Relaxed structures from a DFT study of these cases:
- (ethylcyclopentadienyl)(pyrrolyl)ruthenium adsorbed on a full inhibitor layer of acetic acid (bound by AcOH + NH2* → C2H3O2* + NH3; 4.3 per nm²) on amorphous Si3N4 with 4.3 NH2 and 4.3 NH per nm²
- the reaction N-H* + Ru(EtCp)(NC4H4) → N-Ru(EtCp)* + pyrrole (Ru(EtCp)(NC4H4) = (ethylcyclopentadienyl)(pyrrolyl)ruthenium) at a full inhibitor layer of acetic acid (bound by AcOH + NH2* → C2H3O2* + NH3; 4.3 per nm²) on amorphous Si3N4 with 4.3 NH2 and 4.3 NH per nm²
- the reaction [C2H3O2]* + Ru(EtCp)(NC4H4) → EtCp* + [C2H3O2]Ru(NC4H4) (Ru(EtCp)(NC4H4) = (ethylcyclopentadienyl)(pyrrolyl)ruthenium) at a full inhibitor layer of acetic acid (bound by AcOH + NH2* → C2H3O2* + NH3; 4.3 per nm²) on amorphous Si3N4 with 4.3 NH2 and 4.3 NH per nm²
- (ethylcyclopentadienyl)(pyrrolyl)ruthenium adsorbed on a full inhibitor layer of acetic acid (bound by AcOH + NH2* → C2H3O2* + NH3; 4.3 per nm²), less one molecule per cell, on amorphous Si3N4 with 4.3 NH2 and 4.3 NH per nm²
- the reaction N-H* + Ru(EtCp)(NC4H4) → N-Ru(EtCp)* + pyrrole (Ru(EtCp)(NC4H4) = (ethylcyclopentadienyl)(pyrrolyl)ruthenium) at a full inhibitor layer of acetic acid (bound by AcOH + NH2* → C2H3O2* + NH3; 4.3 per nm²), less one molecule per cell, on amorphous Si3N4 with 4.3 NH2 and 4.3 NH per nm²
- the reaction [C2H3O2]* + Ru(EtCp)(NC4H4) → EtCp* + [C2H3O2]Ru(NC4H4) (Ru(EtCp)(NC4H4) = (ethylcyclopentadienyl)(pyrrolyl)ruthenium) at a full inhibitor layer of acetic acid (bound by AcOH + NH2* → C2H3O2* + NH3; 4.3 per nm²), less one molecule per cell, on amorphous Si3N4 with 4.3 NH2 and 4.3 NH per nm²

They can include metastable forms and reference structures, such as a clean host or a free molecule. Learned potentials proposed many of the starting structures, and made any amorphous part.

A slab (C21H46N42O10RuSi31), relaxed in r2SCAN+rVV10 with the first 39 atoms held:
151
Lattice="10.7284 0 0 0.5929 10.8538 0 0 0 27.5" pbc="T T F"
H 2.188 4.547 6
H 5.754 2.33 6.18
H 10.494 4.261 6.169
H 3.997 7.335 6.398
H 6.981 8.052 6.417
H 3.483 2.948 6.589
H 6.258 10.457 6.727
H 5.228 4.859 6.786
Si 1.007 4.577 6.898
H 1.956 8.568 7.009
H 10.335 1.802 7.178
N 3.734 6.919 7.282
Si 5.192 1.868 7.478
N 3.711 2.662 7.536
N 8.811 6.255 7.483
H 2.967 10.382 7.474
N 5.474 0.144 7.553
H 8.732 0.884 7.605
H 11.187 8.916 7.608
N 0.959 6.191 7.706
Si 7.428 7.49 7.714
N 8.138 0.096 7.828
Si 4.791 5.75 7.882
Si 2.231 7.385 7.867
N 10.335 8.554 8.019
N 1.193 3.546 8.275
Si 10.277 6.88 8.401
N 3.258 10.443 8.433
Si 10.619 2.415 8.501
N 6.178 6.616 8.522
Si 6.697 0.455 8.707
N 6.376 2.136 8.839
Si 2.889 3.427 8.774
Si 9.291 9.658 8.783
Si 8.696 4.95 8.914
N 7.897 8.588 8.904
N 9.094 3.269 8.985
N 3.942 4.813 9.137
N 2.371 7.853 9.543
Si 2.264 0.795 9.616
N 0.542 1.15 9.576
Si 3.481 9.258 9.633
Si 7.489 3.038 9.839
N 9.793 5.966 9.791
N 7.271 4.746 9.886
N 3.082 2.267 9.993
N 4.978 8.626 9.994
Si 6.628 8.925 10.023
Si 6.417 6.203 10.216
N 7.106 10.532 10.34
N 9.648 10.525 10.305
Si 3.93 5.086 10.832
N 3.421 10.558 10.803
Si 10.525 0.26 10.9
Si 1.975 7.066 11.103
N 7.011 7.609 11.105
N 5.009 6.285 11.239
N 2.299 5.331 11.277
N 7.762 2.493 11.477
Si 10.028 5.747 11.455
Si 8.433 10.296 11.498
Si 3.663 2.456 11.609
N 4.658 3.797 11.647
Si 4.73 7.946 11.628
N 0.973 9.675 11.594
N 10.498 4.095 11.801
N 0.392 7.042 11.75
N 3.051 8.001 12.127
N 4.744 1.26 12.16
N 10.464 1.351 12.295
Si 9.415 2.753 12.268
Si 1.425 4.229 12.321
N 8.99 8.833 12.329
Si 4.371 10.711 12.256
Si 10.661 8.56 12.424
Si 6.439 1.702 12.503
N 8.711 6.012 12.516
Si 7.949 7.504 12.51
N 2.211 2.7 12.555
H 4.909 4.109 12.583
N 5.22 9.282 12.63
Si 2.152 9.363 12.83
N 7.299 0.287 12.853
Si 1.279 1.391 13.21
H 8.558 5.376 13.29
H 5.98 9.341 13.289
N 2.926 10.85 13.291
H 7.683 0.128 13.776
O 9.037 3.2 13.822
O 6.247 2.657 13.876
O 1.25 4.916 13.858
O 7.059 7.716 13.903
N 0.882 8.817 13.858
O 3.442 5.199 14.219
C 2.294 5.283 14.609
O 0.838 1.823 14.745
C 6.477 6.825 14.737
H 0.877 8.202 14.66
O 6.823 5.672 14.8
H 4.47 7.411 14.88
O 5.362 0.942 15.039
C 5.633 2.121 14.962
C 8.892 2.651 15.046
O 8.634 1.488 15.232
H 9.887 9.96 15.291
C 5.359 7.439 15.517
H 4.824 3.986 15.585
H 3.048 0.42 15.715
H 5.575 8.477 15.765
H 0.989 6.382 15.921
C 9.337 9.293 15.936
C 1.364 1.698 15.988
C 5.337 3.128 16.02
H 10.035 4.15 15.998
H 8.299 4.454 15.95
C 1.884 5.756 15.966
N 9.681 7.952 16.018
H 2.125 10.426 15.982
C 9.056 3.684 16.109
C 2.118 0.442 16.287
H 6.275 3.506 16.43
H 2.708 6.281 16.445
H 5.164 6.845 16.407
H 1.631 4.868 16.554
O 1.179 2.575 16.797
H 4.745 2.665 16.806
C 8.217 9.588 16.759
C 8.788 7.39 16.912
H 7.738 10.549 16.857
H 8.969 3.232 17.093
H 8.818 6.333 17.126
H 2.339 0.413 17.35
C 7.864 8.363 17.394
H 2.082 8.896 18.037
Ru 9.899 8.891 17.991
H 7.056 8.195 18.088
H 0.22 0.415 18.375
H 1.468 6.342 18.678
C 1.225 9.079 18.67
C 11.289 10.33 18.844
H 9.798 5.75 19.254
C 0.564 8.085 19.465
C 0.998 6.66 19.613
C 10.199 10.116 19.742
H 10.977 4.668 20.008
C 10.609 5.694 19.982
H 8.903 0.011 20.073
C 10.207 8.739 20.13
H 1.784 6.612 20.378
H 9.501 8.271 20.798
H 10.192 5.923 20.965

A slab (C21H46N42O10RuSi31), relaxed in r2SCAN+rVV10 with the first 39 atoms held:
151
Lattice="10.7284 0 0 0.5929 10.8538 0 0 0 27.5" pbc="T T F"
H 2.188 4.547 6
H 5.754 2.33 6.18
H 10.494 4.261 6.169
H 3.997 7.335 6.398
H 6.981 8.052 6.417
H 3.483 2.948 6.589
H 6.258 10.457 6.727
H 5.228 4.859 6.786
Si 1.007 4.577 6.898
H 1.956 8.568 7.009
H 10.335 1.802 7.178
N 3.734 6.919 7.282
Si 5.192 1.868 7.478
N 3.711 2.662 7.536
N 8.811 6.255 7.483
H 2.967 10.382 7.474
N 5.474 0.144 7.553
H 8.732 0.884 7.605
H 11.187 8.916 7.608
N 0.959 6.191 7.706
Si 7.428 7.49 7.714
N 8.138 0.096 7.828
Si 4.791 5.75 7.882
Si 2.231 7.385 7.867
N 10.335 8.554 8.019
N 1.193 3.546 8.275
Si 10.277 6.88 8.401
N 3.258 10.443 8.433
Si 10.619 2.415 8.501
N 6.178 6.616 8.522
Si 6.697 0.455 8.707
N 6.376 2.136 8.839
Si 2.889 3.427 8.774
Si 9.291 9.658 8.783
Si 8.696 4.95 8.914
N 7.897 8.588 8.904
N 9.094 3.269 8.985
N 3.942 4.813 9.137
N 2.371 7.853 9.543
Si 2.261 0.792 9.617
N 0.537 1.146 9.578
Si 3.485 9.258 9.633
Si 7.493 3.037 9.839
N 9.795 5.963 9.79
N 7.27 4.744 9.88
N 3.08 2.263 9.989
N 4.978 8.624 10.01
Si 6.632 8.919 10.031
Si 6.42 6.2 10.214
N 7.103 10.53 10.342
N 9.641 10.516 10.315
Si 3.933 5.088 10.83
N 3.421 10.556 10.805
Si 10.515 0.263 10.905
Si 1.97 7.064 11.101
N 7.04 7.592 11.087
N 5.013 6.286 11.242
N 2.3 5.332 11.274
N 7.774 2.502 11.479
Si 10.029 5.747 11.451
Si 8.42 10.299 11.513
Si 3.664 2.454 11.603
N 4.66 3.794 11.634
Si 4.712 7.94 11.638
N 0.964 9.685 11.619
N 0.387 7.046 11.745
N 10.507 4.101 11.81
N 3.039 7.992 12.138
N 4.747 1.263 12.159
N 10.463 1.356 12.297
Si 9.419 2.764 12.281
Si 1.435 4.226 12.319
Si 4.381 10.709 12.254
Si 10.652 8.559 12.427
N 8.979 8.837 12.355
Si 6.438 1.719 12.5
N 2.213 2.694 12.548
N 8.711 6.001 12.513
Si 7.944 7.494 12.505
H 4.903 4.101 12.573
N 5.245 9.281 12.607
Si 2.148 9.358 12.841
N 7.285 0.299 12.865
Si 1.282 1.384 13.201
N 2.938 10.838 13.298
H 8.683 5.451 13.366
H 5.848 9.256 13.416
H 7.744 0.212 13.765
O 6.28 2.731 13.832
O 9.095 3.192 13.855
O 1.294 4.935 13.856
O 6.988 7.619 13.868
N 0.876 8.786 13.875
O 3.5 5.131 14.182
C 2.36 5.291 14.574
H 0.971 8.081 14.592
O 0.87 1.749 14.754
C 5.681 2.28 14.968
C 6.861 6.823 14.953
O 5.27 1.147 15.077
C 8.988 2.577 15.056
O 8.596 1.444 15.188
O 7.64 5.938 15.207
H 4.792 6.685 15.191
H 9.657 9.623 15.499
H 4.807 4.039 15.707
C 5.63 7.141 15.729
C 1.698 1.789 15.843
H 5.471 8.218 15.781
H 2.937 0.099 15.87
C 2.02 5.921 15.89
H 2.467 6.917 15.938
C 5.583 3.333 16.017
H 0.945 5.978 16.041
H 10.461 3.699 16.065
H 6.513 3.896 16.09
H 8.859 4.421 16.11
C 9.397 3.477 16.174
O 2.051 2.847 16.294
C 9.03 9.25 16.296
H 1.844 10.589 16.266
H 7.346 10.719 16.338
C 2.057 0.455 16.413
H 2.464 5.319 16.682
H 5.694 6.71 16.725
C 7.804 9.831 16.745
H 5.306 2.883 16.966
H 10.143 7.441 17.022
H 9.214 2.989 17.127
C 9.293 8.102 17.108
H 2.315 0.567 17.463
H 4.98 0.398 17.787
H 10.576 1.187 17.835
C 7.311 9.058 17.847
C 8.236 7.981 18.06
H 5.225 8.775 18.137
Ru 9.252 9.869 18.363
C 10.099 0.655 18.641
C 6.055 9.305 18.625
H 8.147 7.219 18.821
C 5.699 10.781 18.765
H 8.19 1.798 19.02
C 8.85 0.973 19.246
H 1.37 9.83 19.151
H 4.173 0.047 19.319
H 5.895 0.452 19.305
C 11.173 10.356 19.325
H 6.165 8.854 19.615
N 8.543 0.09 20.264
C 10.185 10.044 20.304
H 10.203 9.256 21.04

A slab (C21H46N42O10RuSi31), relaxed in r2SCAN+rVV10 with the first 39 atoms held:
151
Lattice="10.7284 0 0 0.5929 10.8538 0 0 0 27.5" pbc="T T F"
H 2.188 4.547 6
H 5.754 2.33 6.18
H 10.494 4.261 6.169
H 3.997 7.335 6.398
H 6.981 8.052 6.417
H 3.483 2.948 6.589
H 6.258 10.457 6.727
H 5.228 4.859 6.786
Si 1.007 4.577 6.898
H 1.956 8.568 7.009
H 10.335 1.802 7.178
N 3.734 6.919 7.282
Si 5.192 1.868 7.478
N 3.711 2.662 7.536
N 8.811 6.255 7.483
H 2.967 10.382 7.474
N 5.474 0.144 7.553
H 8.732 0.884 7.605
H 11.187 8.916 7.608
N 0.959 6.191 7.706
Si 7.428 7.49 7.714
N 8.138 0.096 7.828
Si 4.791 5.75 7.882
Si 2.231 7.385 7.867
N 10.335 8.554 8.019
N 1.193 3.546 8.275
Si 10.277 6.88 8.401
N 3.258 10.443 8.433
Si 10.619 2.415 8.501
N 6.178 6.616 8.522
Si 6.697 0.455 8.707
N 6.376 2.136 8.839
Si 2.889 3.427 8.774
Si 9.291 9.658 8.783
Si 8.696 4.95 8.914
N 7.897 8.588 8.904
N 9.094 3.269 8.985
N 3.942 4.813 9.137
N 2.371 7.853 9.543
Si 2.264 0.794 9.617
N 0.541 1.149 9.577
Si 3.482 9.258 9.633
Si 7.49 3.038 9.838
N 9.794 5.965 9.791
N 7.271 4.746 9.884
N 3.082 2.266 9.992
N 4.978 8.627 9.999
Si 6.63 8.924 10.026
Si 6.418 6.203 10.215
N 7.107 10.531 10.341
N 9.648 10.522 10.307
Si 3.931 5.087 10.831
N 3.42 10.558 10.805
Si 10.523 0.259 10.901
Si 1.972 7.066 11.102
N 7.021 7.604 11.099
N 5.01 6.287 11.239
N 2.299 5.332 11.275
N 7.764 2.493 11.477
Si 10.028 5.746 11.455
Si 8.432 10.297 11.501
Si 3.665 2.456 11.607
N 4.659 3.797 11.644
Si 4.722 7.945 11.63
N 0.971 9.677 11.603
N 0.39 7.043 11.748
N 10.5 4.094 11.801
N 3.046 7.999 12.131
N 4.745 1.261 12.161
N 10.464 1.352 12.295
Si 9.415 2.755 12.269
Si 1.428 4.228 12.32
N 8.988 8.834 12.335
Si 4.373 10.712 12.257
Si 10.659 8.559 12.427
Si 6.44 1.705 12.504
N 8.713 6.01 12.516
Si 7.949 7.502 12.508
N 2.213 2.699 12.553
H 4.909 4.108 12.581
N 5.225 9.282 12.623
Si 2.151 9.362 12.835
N 7.303 0.293 12.856
Si 1.278 1.392 13.205
H 8.573 5.384 13.302
H 5.944 9.315 13.329
N 2.928 10.849 13.297
H 7.682 0.13 13.78
O 9.044 3.201 13.825
O 1.259 4.932 13.849
O 6.251 2.669 13.869
O 7.05 7.703 13.898
N 0.881 8.808 13.864
O 3.452 5.227 14.201
C 2.301 5.348 14.575
O 0.84 1.818 14.742
H 0.901 8.176 14.652
C 6.524 6.81 14.765
O 6.92 5.674 14.852
H 4.522 7.416 14.901
O 5.359 0.969 15.049
C 5.644 2.143 14.965
C 8.917 2.655 15.051
O 8.617 1.502 15.243
H 9.964 9.913 15.332
H 4.758 3.961 15.595
C 5.401 7.404 15.552
H 3.004 0.318 15.774
H 5.63 8.43 15.838
C 1.49 1.789 15.935
H 8.571 4.551 15.921
C 1.897 5.933 15.889
H 0.904 6.384 15.856
C 5.372 3.163 16.017
C 9.369 9.309 15.998
C 9.18 3.668 16.114
H 10.231 3.961 16.05
N 9.571 7.94 16.08
H 1.992 10.513 16.085
H 2.644 6.652 16.221
C 2.079 0.475 16.334
H 6.307 3.634 16.323
H 5.186 6.783 16.418
O 1.53 2.781 16.618
H 1.865 5.106 16.604
C 8.308 9.725 16.846
H 4.875 2.694 16.862
H 7.939 10.733 16.946
C 8.643 7.48 16.997
H 8.978 3.249 17.097
H 8.557 6.428 17.219
H 2.301 0.498 17.398
C 7.841 8.548 17.496
Ru 9.935 8.85 18.05
H 2.139 8.988 18.016
H 10.506 5.588 18.126
H 7.034 8.469 18.207
H 0.178 0.385 18.64
H 2.037 6.475 18.656
C 1.289 9.058 18.679
C 0.574 10.245 19.01
C 10.922 5.469 19.126
H 0.638 4.474 19.194
C 1.234 6.551 19.393
C 0.708 7.952 19.38
H 10.097 5.525 19.84
C 10.259 9.88 19.916
C 10.346 8.472 20.146
H 1.702 6.372 20.369
H 9.542 10.553 20.361
H 9.698 7.899 20.793

A slab (C10H33N41O10Si31), relaxed in r2SCAN+rVV10 with the first 39 atoms held:
125
Lattice="10.7284 0 0 0.5929 10.8538 0 0 0 25" pbc="T T F"
H 2.188 4.547 6
H 5.754 2.33 6.18
H 10.494 4.261 6.169
H 3.997 7.335 6.398
H 6.981 8.052 6.418
H 3.483 2.948 6.589
H 6.258 10.457 6.727
H 5.228 4.859 6.786
Si 1.007 4.577 6.898
H 1.956 8.568 7.009
H 10.335 1.802 7.179
N 3.734 6.919 7.282
Si 5.192 1.868 7.478
N 3.711 2.662 7.536
N 8.811 6.255 7.483
H 2.967 10.382 7.474
N 5.474 0.144 7.553
H 8.732 0.884 7.606
H 11.187 8.916 7.608
N 0.959 6.191 7.706
Si 7.428 7.49 7.714
N 8.138 0.096 7.828
Si 4.791 5.75 7.882
Si 2.231 7.385 7.867
N 10.335 8.554 8.019
N 1.193 3.546 8.275
Si 10.277 6.88 8.401
N 3.258 10.443 8.433
Si 10.619 2.415 8.501
N 6.178 6.616 8.522
Si 6.697 0.455 8.707
N 6.376 2.136 8.839
Si 2.889 3.427 8.774
Si 9.291 9.658 8.783
Si 8.696 4.95 8.914
N 7.897 8.588 8.904
N 9.094 3.269 8.985
N 3.942 4.813 9.137
N 2.371 7.853 9.543
Si 2.262 0.793 9.617
N 0.539 1.147 9.575
Si 3.481 9.259 9.636
Si 7.491 3.038 9.842
N 9.795 5.963 9.791
N 7.271 4.746 9.884
N 3.081 2.264 9.989
N 4.976 8.627 10.002
Si 6.627 8.924 10.023
Si 6.415 6.202 10.215
N 7.104 10.53 10.34
N 9.645 10.523 10.307
Si 3.933 5.085 10.831
N 3.413 10.557 10.809
Si 10.519 0.264 10.901
Si 1.977 7.065 11.101
N 7.015 7.605 11.101
N 5.009 6.286 11.24
N 2.301 5.331 11.272
N 7.768 2.501 11.482
Si 10.034 5.746 11.454
Si 8.427 10.297 11.501
Si 3.668 2.452 11.601
N 4.663 3.793 11.638
Si 4.725 7.945 11.636
N 0.965 9.686 11.614
N 0.393 7.043 11.745
N 10.508 4.101 11.821
N 4.747 1.255 12.15
N 3.045 8.001 12.13
N 10.464 1.358 12.29
Si 9.417 2.76 12.278
Si 1.44 4.23 12.327
N 8.989 8.831 12.328
Si 4.371 10.71 12.263
Si 10.66 8.558 12.422
Si 6.437 1.704 12.504
N 2.219 2.698 12.549
N 8.718 6.01 12.517
Si 7.951 7.499 12.501
H 4.907 4.102 12.577
N 5.218 9.278 12.638
Si 2.147 9.362 12.839
N 7.286 0.281 12.859
Si 1.279 1.394 13.202
H 8.578 5.389 13.307
H 5.971 9.334 13.307
N 2.926 10.847 13.304
H 7.768 0.217 13.751
O 9.059 3.178 13.847
O 6.257 2.674 13.863
O 1.312 4.945 13.859
O 7.056 7.683 13.897
N 0.878 8.784 13.872
O 3.514 5.238 14.178
C 2.369 5.356 14.566
H 0.984 8.076 14.582
O 0.848 1.804 14.738
C 6.682 6.82 14.868
O 5.246 1.027 15.028
C 5.608 2.178 14.957
C 8.953 2.557 15.044
O 7.167 5.724 14.993
H 4.729 7.569 15.111
O 8.633 1.401 15.172
H 4.914 4.08 15.585
C 5.614 7.408 15.732
H 2.873 0.151 15.926
C 1.591 1.811 15.882
C 1.999 5.966 15.885
H 0.937 6.195 15.942
C 5.407 3.207 16.015
H 10.302 3.821 16.063
H 8.629 4.372 16.091
H 2.603 6.855 16.061
H 5.933 8.384 16.103
C 9.266 3.49 16.166
H 1.768 10.586 16.178
C 1.947 0.463 16.417
O 1.883 2.855 16.404
H 6.378 3.545 16.38
H 5.375 6.734 16.549
H 2.234 5.234 16.659
H 4.815 2.787 16.823
H 9.128 2.987 17.119
H 2.121 0.534 17.488

A slab (C10H33N41O10Si31), relaxed in r2SCAN+rVV10 with the first 39 atoms held:
125
Lattice="10.7284 0 0 0.5929 10.8538 0 0 0 25" pbc="T T F"
H 2.188 4.547 6
H 5.754 2.33 6.18
H 10.494 4.261 6.169
H 3.997 7.335 6.398
H 6.981 8.052 6.418
H 3.483 2.948 6.589
H 6.258 10.457 6.727
H 5.228 4.859 6.786
Si 1.007 4.577 6.898
H 1.956 8.568 7.009
H 10.335 1.802 7.179
N 3.734 6.919 7.282
Si 5.192 1.868 7.478
N 3.711 2.662 7.536
N 8.811 6.255 7.483
H 2.967 10.382 7.474
N 5.474 0.144 7.553
H 8.732 0.884 7.606
H 11.187 8.916 7.608
N 0.959 6.191 7.706
Si 7.428 7.49 7.714
N 8.138 0.096 7.828
Si 4.791 5.75 7.882
Si 2.231 7.385 7.867
N 10.335 8.554 8.019
N 1.193 3.546 8.275
Si 10.277 6.88 8.401
N 3.258 10.443 8.433
Si 10.619 2.415 8.501
N 6.178 6.616 8.522
Si 6.697 0.455 8.707
N 6.376 2.136 8.839
Si 2.889 3.427 8.774
Si 9.291 9.658 8.783
Si 8.696 4.95 8.914
N 7.897 8.588 8.904
N 9.094 3.269 8.985
N 3.942 4.813 9.137
N 2.371 7.853 9.543
Si 2.262 0.793 9.616
N 0.538 1.145 9.571
Si 3.483 9.259 9.636
Si 7.493 3.038 9.839
N 9.797 5.961 9.793
N 7.269 4.744 9.88
N 3.08 2.263 9.988
N 4.976 8.626 10.016
Si 6.632 8.918 10.032
Si 6.42 6.201 10.215
N 7.099 10.53 10.342
N 9.637 10.515 10.313
Si 3.931 5.089 10.831
N 3.417 10.559 10.809
Si 10.52 0.251 10.89
Si 1.967 7.062 11.096
N 7.047 7.592 11.088
N 5.011 6.288 11.241
N 2.295 5.331 11.265
N 7.772 2.503 11.478
Si 10.03 5.746 11.458
Si 8.417 10.303 11.512
Si 3.665 2.455 11.601
N 4.659 3.796 11.636
Si 4.702 7.939 11.64
N 0.972 9.667 11.581
N 0.388 7.051 11.745
N 10.504 4.099 11.824
N 3.029 7.991 12.135
N 4.743 1.262 12.162
N 10.467 1.344 12.284
Si 9.418 2.752 12.275
Si 1.437 4.233 12.331
Si 4.378 10.709 12.26
Si 10.651 8.56 12.425
N 8.98 8.845 12.369
Si 6.435 1.72 12.503
N 2.215 2.697 12.546
N 8.711 6.001 12.519
Si 7.946 7.495 12.509
H 4.892 4.105 12.578
N 5.239 9.278 12.611
Si 2.144 9.357 12.829
N 7.283 0.3 12.862
Si 1.282 1.392 13.189
N 2.924 10.835 13.306
H 8.693 5.461 13.379
H 5.819 9.247 13.435
H 7.75 0.229 13.761
O 6.277 2.717 13.843
O 9.076 3.132 13.861
O 1.308 4.94 13.855
O 6.998 7.622 13.882
N 0.899 8.706 13.887
O 3.513 5.221 14.143
C 2.376 5.349 14.554
H 0.57 9.324 14.62
O 0.847 1.73 14.744
C 5.66 2.254 14.972
C 9.01 2.486 15.044
C 6.879 6.848 14.982
O 5.284 1.113 15.084
O 8.67 1.333 15.162
O 7.629 5.936 15.229
H 4.801 7.044 15.246
H 4.783 4.049 15.629
H 1.613 7.015 15.557
C 1.69 1.859 15.817
C 2.002 6.028 15.827
C 5.71 7.263 15.813
C 5.512 3.323 15.999
H 10.383 3.779 15.993
H 5.741 8.338 15.998
H 2.891 10.709 15.983
O 2.219 2.906 16.073
H 6.452 3.857 16.131
C 9.385 3.381 16.178
H 8.708 4.236 16.209
H 1.213 5.479 16.336
H 2.872 6.126 16.471
C 1.809 0.602 16.613
H 5.698 6.71 16.748
H 0.813 0.229 16.86
H 5.157 2.893 16.93
H 9.355 2.83 17.114
H 2.394 0.776 17.511

A slab (C21H46N42O10RuSi31), relaxed in r2SCAN+rVV10 with the first 39 atoms held:
151
Lattice="10.7284 0 0 0.5929 10.8538 0 0 0 27.5" pbc="T T F"
H 2.188 4.547 6
H 5.754 2.33 6.18
H 10.494 4.261 6.169
H 3.997 7.335 6.398
H 6.981 8.052 6.417
H 3.483 2.948 6.589
H 6.258 10.457 6.727
H 5.228 4.859 6.786
Si 1.007 4.577 6.898
H 1.956 8.568 7.009
H 10.335 1.802 7.178
N 3.734 6.919 7.282
Si 5.192 1.868 7.478
N 3.711 2.662 7.536
N 8.811 6.255 7.483
H 2.967 10.382 7.474
N 5.474 0.144 7.553
H 8.732 0.884 7.605
H 11.187 8.916 7.608
N 0.959 6.191 7.706
Si 7.428 7.49 7.714
N 8.138 0.096 7.828
Si 4.791 5.75 7.882
Si 2.231 7.385 7.867
N 10.335 8.554 8.019
N 1.193 3.546 8.275
Si 10.277 6.88 8.401
N 3.258 10.443 8.433
Si 10.619 2.415 8.501
N 6.178 6.616 8.522
Si 6.697 0.455 8.707
N 6.376 2.136 8.839
Si 2.889 3.427 8.774
Si 9.291 9.658 8.783
Si 8.696 4.95 8.914
N 7.897 8.588 8.904
N 9.094 3.269 8.985
N 3.942 4.813 9.137
N 2.371 7.853 9.543
Si 2.273 0.799 9.614
N 0.55 1.145 9.566
Si 3.479 9.261 9.637
Si 7.485 3.037 9.829
N 9.792 5.975 9.792
N 7.277 4.748 9.9
N 3.092 2.271 9.995
N 4.981 8.639 10.003
Si 6.632 8.93 10.028
Si 6.413 6.205 10.214
N 7.118 10.533 10.337
N 9.658 10.522 10.298
Si 3.921 5.089 10.833
N 3.425 10.565 10.804
Si 10.54 0.242 10.888
Si 1.968 7.081 11.117
N 7.012 7.608 11.111
N 4.998 6.293 11.217
N 2.291 5.339 11.291
N 7.753 2.471 11.459
Si 10.029 5.765 11.457
Si 8.451 10.313 11.493
Si 3.662 2.461 11.619
Si 4.723 7.945 11.626
N 0.978 9.673 11.62
N 4.645 3.811 11.671
N 10.475 4.092 11.753
N 0.387 7.056 11.772
N 3.056 8.009 12.13
N 4.744 1.262 12.168
Si 9.411 2.74 12.222
N 10.46 1.351 12.259
Si 1.398 4.217 12.294
Si 4.367 10.715 12.26
N 8.996 8.853 12.351
Si 6.438 1.707 12.505
N 2.19 2.695 12.533
Si 7.951 7.53 12.509
Si 10.682 8.569 12.504
H 4.894 4.131 12.607
N 8.749 6.052 12.561
N 5.254 9.29 12.611
N 7.388 0.352 12.861
Si 2.149 9.352 12.876
H 8.357 5.28 13.082
Si 1.268 1.385 13.178
N 2.337 0.003 13.301
H 5.873 9.287 13.407
H 7.87 10.708 13.732
O 8.992 3.241 13.752
O 6.232 2.648 13.89
O 1.149 4.793 13.861
N 0.925 8.758 13.933
O 7.178 7.76 13.994
O 6.311 5.713 14.274
O 3.299 4.933 14.49
O 0.66 1.687 14.708
C 6.646 6.773 14.747
H 4.265 8.632 14.743
C 2.125 4.884 14.775
O 5.517 0.838 15.026
C 5.719 2.032 14.989
C 8.769 2.899 15.019
H 9.622 10.209 15.166
H 10.088 7.694 15.345
O 8.604 1.77 15.412
H 9.437 4.859 15.57
H 7.71 4.562 15.725
C 3.715 8.65 15.671
C 1.405 1.84 15.815
O 2.571 2.151 15.779
H 5.289 3.973 15.778
Ru 1.603 8.638 15.85
C 8.697 4.123 15.885
N 9.537 9.664 16.014
C 5.483 2.962 16.132
H 3.485 6.492 16.144
H 3.482 10.82 16.067
C 1.559 4.946 16.16
C 6.601 7.129 16.196
C 10.029 8.374 16.187
H 0.722 4.261 16.262
H 1.186 5.966 16.315
H 6.288 8.162 16.339
C 3.293 7.512 16.431
C 3.292 9.81 16.385
H 7.617 7.048 16.59
H 4.65 2.585 16.718
H 5.945 6.448 16.732
H 6.382 2.955 16.753
H 8.808 3.868 16.937
H 2.326 4.721 16.896
H 0.336 0.516 17.056
C 0.627 1.572 17.063
H 10.428 2.141 17.071
H 8.139 0.311 17.249
C 9.091 10.152 17.189
C 9.828 8.06 17.535
C 2.671 7.963 17.649
C 2.66 9.384 17.602
H 1.236 1.792 17.936
H 10.059 7.107 17.985
C 9.258 9.176 18.163
H 2.249 10.031 18.361
H 1.503 6.37 18.484
C 2.245 7.106 18.804
H 3.114 6.518 19.126
H 9.005 9.281 19.206
H 0.841 8.493 19.703
C 1.707 7.894 19.991
H 2.465 8.572 20.387
H 1.403 7.223 20.796
